Relaxed crystal structures

SrCaPd (P21/c), relaxed in r2SCAN:
{"group": "P2_1/c", "cell": {"a": 7.544, "b": 6.649, "c": 8.019, "beta": 108.66}, "sites": [["Sr", "4e", 0.1228, 0.1445, 0.3492], ["Ca", "4e", 0.419, 0.6623, 0.31], ["Pd", "4e", 0.1835, 0.5765, 0.5284]]}

SrCaPt (P21/c), relaxed in r2SCAN:
{"group": "P2_1/c", "cell": {"a": 7.46, "b": 6.416, "c": 8.041, "beta": 109.32}, "sites": [["Sr", "4e", 0.122, 0.1338, 0.3511], ["Ca", "4e", 0.4232, 0.6565, 0.3132], ["Pt", "4e", 0.186, 0.5815, 0.5285]]}

SrCaAg (P21/c), relaxed in r2SCAN:
{"group": "P2_1/c", "cell": {"a": 7.904, "b": 6.782, "c": 8.371, "beta": 108.94}, "sites": [["Sr", "4e", 0.1372, 0.1338, 0.3591], ["Ca", "4e", 0.4216, 0.6515, 0.3048], ["Ag", "4e", 0.1741, 0.5874, 0.5215]]}

BaCaAg (P21/c), relaxed in PBEsol:
{"group": "P2_1/c", "cell": {"a": 7.858, "b": 6.739, "c": 8.566, "beta": 109.17}, "sites": [["Ba", "4e", 0.1407, 0.1195, 0.3625], ["Ca", "4e", 0.4246, 0.6432, 0.305], ["Ag", "4e", 0.1786, 0.5917, 0.5216]]}

SrMgPd (P21/c), relaxed in r2SCAN:
{"group": "P2_1/c", "cell": {"a": 6.692, "b": 5.991, "c": 8.224, "beta": 111.54}, "sites": [["Sr", "4e", 0.1681, 0.1108, 0.3666], ["Mg", "4e", 0.4189, 0.6078, 0.31], ["Pd", "4e", 0.2025, 0.6147, 0.5342]]}

BaCaPd (P21/c), relaxed in r2SCAN:
{"group": "P2_1/c", "cell": {"a": 7.714, "b": 6.829, "c": 8.182, "beta": 108.58}, "sites": [["Ba", "4e", 0.1216, 0.1386, 0.346], ["Ca", "4e", 0.4235, 0.6614, 0.3121], ["Pd", "4e", 0.1958, 0.578, 0.5306]]}

SrYPd (P21/c), relaxed in r2SCAN:
{"group": "P2_1/c", "cell": {"a": 7.42, "b": 6.642, "c": 7.781, "beta": 108.61}, "sites": [["Sr", "4e", 0.1295, 0.1362, 0.3531], ["Y", "4e", 0.4287, 0.6618, 0.3096], ["Pd", "4e", 0.202, 0.5779, 0.5304]]}
